Relaxed structures: F-43m CuBr(100) on P21/c ZnAs2(100)

4 cells of CuBr(100) on 1 of ZnAs2(100), with [01-1] along [010]; the film is strained by +0.3% and −3.8% in the plane and +3.0% along its normal. The learned potential PET-MAD placed the film on the substrate, for up to three pairs of terminations. DFT then relaxed up to 6 Å on each side of the interface, with the rest of the substrate held and the rest of the film rigid, and the same atoms of each slab alone.

The interface (48 As, 32 Br, 32 Cu and 24 Zn atoms), relaxed in r2SCAN+rVV10:
136
Lattice="7.6511 0 0 0 7.9776 0 0 0 61.44" pbc="T T F"
As 4.222 0.972 6.684
As 7.254 4.96 6.685
Zn 6.577 0.993 7.231
Zn 4.898 4.982 7.234
As 3.851 2.945 8.108
As 7.62 6.935 8.109
As 7.585 3.022 8.163
As 3.891 7.013 8.167
Zn 1.919 2.98 9.574
Zn 1.904 6.97 9.571
As 5.689 3 9.725
As 5.787 6.988 9.729
As 1.873 0.986 10.908
As 1.952 4.976 10.909
Zn 5.753 1.008 11.076
Zn 5.724 4.994 11.077
As 0.058 0.979 12.509
As 3.74 1.01 12.468
As 0.085 4.999 12.468
As 3.768 4.968 12.509
As 0.574 2.997 13.799
Zn 3.054 2.981 13.829
Zn 0.772 6.97 13.829
As 3.251 6.986 13.799
Zn 6.88 2.992 15.833
Zn 4.597 6.981 15.833
As 4.4 2.976 15.864
As 7.077 6.965 15.864
As 3.911 0.975 17.195
As 7.593 1.005 17.154
As 3.883 4.994 17.154
As 7.566 4.963 17.195
Zn 1.908 0.994 18.616
Zn 1.917 4.983 18.616
As 5.774 0.993 18.745
As 5.702 4.982 18.745
As 1.877 2.989 19.962
As 1.949 6.978 19.962
Zn 5.743 2.989 20.09
Zn 5.734 6.977 20.09
As 3.74 3.008 21.512
As 0.085 6.996 21.512
As 0.058 2.977 21.553
As 3.768 6.966 21.553
As 3.251 1.006 22.842
As 0.574 4.995 22.842
Zn 0.772 0.99 22.873
Zn 3.054 4.979 22.873
Zn 4.597 1.001 24.877
As 7.077 0.985 24.908
As 4.4 4.974 24.908
Zn 6.88 4.99 24.877
As 3.911 2.972 26.238
As 7.593 3.003 26.197
As 3.883 6.992 26.197
As 7.566 6.961 26.238
Zn 1.907 2.982 27.667
Zn 1.916 6.971 27.659
As 5.772 2.993 27.784
As 5.71 6.982 27.784
As 1.937 0.983 29.02
As 1.845 4.982 29.019
Zn 5.742 0.999 29.121
Zn 5.751 4.99 29.119
As 3.758 4.987 30.537
As 0.061 0.996 30.576
As 3.798 0.987 30.592
As 0.022 4.984 30.629
Zn 1.042 2.986 31.656
Zn 2.872 6.97 31.687
As 3.583 3.003 31.949
As 0.463 6.992 31.971
Cu 6.684 7 33.792
Cu 2.259 3.007 33.862
Br 5.697 1.136 34.289
Br 5.704 4.88 34.282
Br 1.946 0.829 34.602
Br 1.939 5.187 34.594
Cu 7.467 0.766 35.824
Cu 7.471 5.168 35.846
Cu 3.951 4.856 35.934
Cu 3.969 1.05 35.967
Br 0.013 2.98 37.162
Br 3.918 6.95 37.274
Br 3.862 2.973 37.426
Br 0.043 6.971 37.431
Cu 1.788 2.982 38.789
Cu 5.912 2.982 38.805
Cu 2.072 6.971 38.822
Cu 5.717 6.971 38.863
Br 1.956 0.987 40.201
Br 5.782 0.987 40.201
Br 1.956 4.976 40.201
Br 5.782 4.976 40.201
Cu 0.043 0.987 41.71
Cu 3.869 0.987 41.71
Cu 0.043 4.976 41.71
Cu 3.869 4.976 41.71
Br 0.043 2.981 43.096
Br 3.869 2.981 43.096
Br 0.043 6.97 43.096
Br 3.869 6.97 43.096
Cu 1.956 2.981 44.605
Cu 5.782 2.981 44.605
Cu 1.956 6.97 44.605
Cu 5.782 6.97 44.605
Br 1.956 0.987 45.992
Br 5.782 0.987 45.992
Br 1.956 4.976 45.992
Br 5.782 4.976 45.992
Cu 0.043 0.987 47.501
Cu 3.869 0.987 47.501
Cu 0.043 4.976 47.501
Cu 3.869 4.976 47.501
Br 0.043 2.981 48.887
Br 3.869 2.981 48.887
Br 0.043 6.97 48.887
Br 3.869 6.97 48.887
Cu 1.956 2.981 50.396
Cu 5.782 2.981 50.396
Cu 1.956 6.97 50.396
Cu 5.782 6.97 50.396
Br 1.948 0.989 51.771
Br 5.771 0.985 51.767
Br 1.946 4.974 51.767
Br 5.773 4.978 51.771
Cu 0.02 1.002 53.401
Cu 3.853 0.983 53.407
Cu 0.028 4.972 53.407
Cu 3.845 4.991 53.401
Cu 5.79 2.946 54.183
Cu 1.964 6.935 54.183
Br 0.32 2.985 54.764
Br 3.608 2.987 54.755
Br 4.146 6.974 54.764
Br 7.434 6.976 54.755

The strained slab of F-43m CuBr(100) alone (32 Br and 32 Cu atoms), relaxed in r2SCAN+rVV10:
64
Lattice="7.6511 0 0 0 7.9776 0 0 0 33.6" pbc="T T F"
Br 2.124 0.701 6.606
Br 5.938 1.286 6.595
Br 5.608 4.786 6.607
Br 1.784 5.178 6.601
Cu 1.947 2.938 6.941
Cu 5.808 7.025 6.945
Cu 0.278 1.301 8.045
Cu 3.614 4.586 8.046
Cu 7.449 5.354 8.049
Cu 4.122 0.651 8.052
Br 3.884 2.76 9.58
Br 0.049 3.188 9.552
Br 3.867 6.753 9.556
Br 0.048 7.188 9.584
Cu 1.953 2.978 11.04
Cu 5.813 2.972 11.049
Cu 5.767 6.961 11.049
Cu 1.972 6.963 11.053
Br 1.957 0.98 12.442
Br 5.783 0.98 12.442
Br 1.957 4.969 12.442
Br 5.783 4.969 12.442
Cu 0.044 0.98 13.951
Cu 3.87 0.98 13.951
Cu 0.044 4.969 13.951
Cu 3.87 4.969 13.951
Br 0.045 2.975 15.337
Br 3.87 2.975 15.337
Br 0.045 6.963 15.337
Br 3.87 6.963 15.337
Cu 1.957 2.975 16.846
Cu 5.783 2.975 16.846
Cu 1.957 6.964 16.846
Cu 5.783 6.964 16.846
Br 1.957 0.98 18.232
Br 5.783 0.98 18.232
Br 1.957 4.969 18.232
Br 5.783 4.969 18.232
Cu 0.044 0.98 19.741
Cu 3.87 0.98 19.741
Cu 0.044 4.969 19.741
Cu 3.87 4.969 19.741
Br 0.045 2.975 21.127
Br 3.87 2.975 21.127
Br 0.045 6.963 21.127
Br 3.87 6.963 21.127
Cu 1.957 2.975 22.636
Cu 5.783 2.975 22.636
Cu 1.957 6.964 22.636
Cu 5.783 6.964 22.636
Br 1.949 0.982 24.011
Br 5.772 0.979 24.008
Br 1.947 4.968 24.008
Br 5.774 4.971 24.011
Cu 0.021 0.996 25.641
Cu 3.854 0.977 25.648
Cu 0.029 4.966 25.648
Cu 3.847 4.985 25.641
Cu 5.791 2.939 26.423
Cu 1.965 6.928 26.423
Br 0.321 2.978 27.005
Br 3.61 2.98 26.995
Br 4.147 6.967 27.005
Br 7.435 6.969 26.995

The interface (48 As, 32 Br, 32 Cu and 24 Zn atoms), relaxed in r2SCAN+rVV10:
136
Lattice="7.6511 0 0 0 7.9776 0 0 0 64" pbc="T T F"
As 4.222 0.972 6.83
As 7.254 4.96 6.831
Zn 6.577 0.993 7.377
Zn 4.898 4.982 7.38
As 3.851 2.945 8.255
As 7.585 3.022 8.31
As 7.62 6.935 8.255
As 3.891 7.013 8.313
Zn 1.919 2.98 9.72
Zn 1.904 6.97 9.717
As 5.689 3 9.871
As 5.787 6.988 9.875
As 1.873 0.986 11.055
As 1.952 4.976 11.055
Zn 5.753 1.008 11.222
Zn 5.724 4.994 11.223
As 3.74 1.01 12.614
As 0.085 4.999 12.614
As 0.058 0.979 12.655
As 3.768 4.968 12.655
As 0.574 2.997 13.945
As 3.251 6.986 13.945
Zn 3.054 2.981 13.976
Zn 0.772 6.97 13.976
As 4.4 2.976 16.01
Zn 6.88 2.992 15.979
Zn 4.597 6.981 15.979
As 7.077 6.965 16.01
As 3.911 0.975 17.341
As 7.593 1.005 17.3
As 3.883 4.994 17.3
As 7.566 4.963 17.341
Zn 1.908 0.994 18.763
Zn 1.917 4.983 18.763
As 5.774 0.993 18.891
As 5.702 4.982 18.891
As 1.877 2.989 20.108
As 1.949 6.978 20.108
Zn 5.743 2.989 20.236
Zn 5.734 6.977 20.236
As 0.058 2.977 21.699
As 3.74 3.008 21.658
As 0.085 6.996 21.658
As 3.768 6.966 21.699
Zn 0.772 0.99 23.019
As 3.251 1.006 22.988
As 0.574 4.995 22.988
Zn 3.054 4.979 23.019
Zn 4.597 1.001 25.023
Zn 6.88 4.99 25.023
As 7.077 0.985 25.054
As 4.4 4.974 25.054
As 7.593 3.003 26.344
As 3.883 6.992 26.344
As 3.911 2.972 26.384
As 7.566 6.961 26.384
Zn 1.903 3.014 27.803
Zn 1.927 6.957 27.798
As 5.778 2.999 27.935
As 5.696 6.974 27.931
As 1.89 0.994 29.098
As 1.929 4.989 29.186
Zn 5.723 0.998 29.261
Zn 5.764 4.989 29.298
As 0.056 0.929 30.694
As 3.718 1.004 30.661
As 0.076 5.047 30.751
As 3.78 4.973 30.771
Zn 0.772 2.97 31.838
Zn 2.845 7.003 31.844
As 3.24 2.948 32.095
As 0.422 6.997 32.206
Cu 4.852 2.174 33.516
Br 7.073 2.959 33.995
Br 4.305 7.699 34.039
Cu 2.761 7.237 35.735
Cu 0.68 3.43 35.944
Br 5.348 4.932 36.476
Cu 5.225 7.242 36.517
Br 1.821 1.438 36.651
Br 1.386 5.578 36.713
Br 5.516 1.529 36.881
Cu 3.608 5.812 37.911
Cu 7.589 1.907 38.065
Cu 6.791 5.906 38.114
Cu 3.588 1.732 38.328
Br 3.472 3.775 39.544
Br 7.314 3.783 39.545
Br 7.319 7.743 39.539
Br 3.476 7.589 39.565
Cu 1.57 3.673 41.043
Cu 5.395 3.673 41.043
Cu 1.57 7.661 41.043
Cu 5.395 7.661 41.043
Br 1.57 1.678 42.429
Br 5.395 1.678 42.429
Br 1.57 5.667 42.429
Br 5.395 5.667 42.429
Cu 3.482 1.678 43.938
Cu 7.308 1.678 43.938
Cu 3.482 5.667 43.938
Cu 7.308 5.667 43.938
Br 3.482 3.672 45.325
Br 7.308 3.672 45.325
Br 3.482 7.661 45.325
Br 7.308 7.661 45.325
Cu 1.57 3.673 46.834
Cu 5.395 3.673 46.834
Cu 1.57 7.661 46.834
Cu 5.395 7.661 46.834
Br 1.57 1.678 48.22
Br 5.395 1.678 48.22
Br 1.57 5.667 48.22
Br 5.395 5.667 48.22
Cu 3.482 1.678 49.729
Cu 7.308 1.678 49.729
Cu 3.482 5.667 49.729
Cu 7.308 5.667 49.729
Br 3.482 3.672 51.115
Br 7.308 3.672 51.115
Br 3.482 7.661 51.115
Br 7.308 7.661 51.115
Cu 1.57 3.666 52.635
Cu 5.397 3.684 52.632
Cu 1.571 7.673 52.632
Cu 5.395 7.655 52.635
Br 1.564 1.679 54.019
Br 5.392 1.683 54.001
Br 1.566 5.671 54.001
Br 5.39 5.667 54.019
Cu 7.297 0.952 55.28
Cu 3.493 2.411 55.281
Cu 3.471 4.941 55.28
Cu 7.318 6.4 55.281
Br 3.445 3.676 57.198
Br 7.27 7.665 57.198

The strained slab of F-43m CuBr(100) alone (32 Br and 32 Cu atoms), relaxed in r2SCAN+rVV10:
64
Lattice="7.6511 0 0 0 7.9776 0 0 0 38.4" pbc="T T F"
Br 7.16 2.852 7.481
Br 4.02 7.724 7.64
Cu 5.612 1.327 8.209
Cu 0.636 3.532 9.394
Cu 2.688 7.235 9.5
Cu 5.192 7.356 10.048
Br 5.401 5.028 10.07
Br 1.718 1.477 10.297
Br 1.416 5.51 10.478
Br 5.445 1.596 10.742
Cu 3.731 5.857 11.593
Cu 7.624 1.927 11.839
Cu 6.767 5.978 11.752
Cu 3.318 1.768 12.061
Br 3.472 3.82 13.246
Br 7.307 7.745 13.245
Br 7.298 3.827 13.256
Br 3.464 7.605 13.259
Cu 1.559 3.677 14.742
Cu 5.384 3.677 14.742
Cu 1.559 7.665 14.742
Cu 5.384 7.665 14.742
Br 1.559 1.682 16.129
Br 5.384 1.682 16.129
Br 1.559 5.671 16.129
Br 5.384 5.671 16.129
Cu 3.471 1.682 17.638
Cu 7.297 1.682 17.638
Cu 3.471 5.671 17.638
Cu 7.297 5.671 17.638
Br 3.471 3.676 19.024
Br 7.297 3.676 19.024
Br 3.471 7.665 19.024
Br 7.297 7.665 19.024
Cu 1.559 3.677 20.533
Cu 5.384 3.677 20.533
Cu 1.559 7.665 20.533
Cu 5.384 7.665 20.533
Br 1.559 1.682 21.919
Br 5.384 1.682 21.919
Br 1.559 5.671 21.919
Br 5.384 5.671 21.919
Cu 3.471 1.682 23.428
Cu 7.297 1.682 23.428
Cu 3.471 5.671 23.428
Cu 7.297 5.671 23.428
Br 3.471 3.676 24.814
Br 7.297 3.676 24.814
Br 3.471 7.665 24.814
Br 7.297 7.665 24.814
Cu 1.559 3.67 26.334
Cu 5.386 3.688 26.332
Cu 1.56 7.677 26.332
Cu 5.384 7.659 26.334
Br 1.553 1.683 27.718
Br 5.381 1.687 27.7
Br 1.555 5.675 27.7
Br 5.379 5.671 27.718
Cu 7.286 0.956 28.98
Cu 3.482 2.415 28.98
Cu 3.461 4.945 28.98
Cu 7.307 6.404 28.98
Br 3.434 3.68 30.897
Br 7.259 7.669 30.897
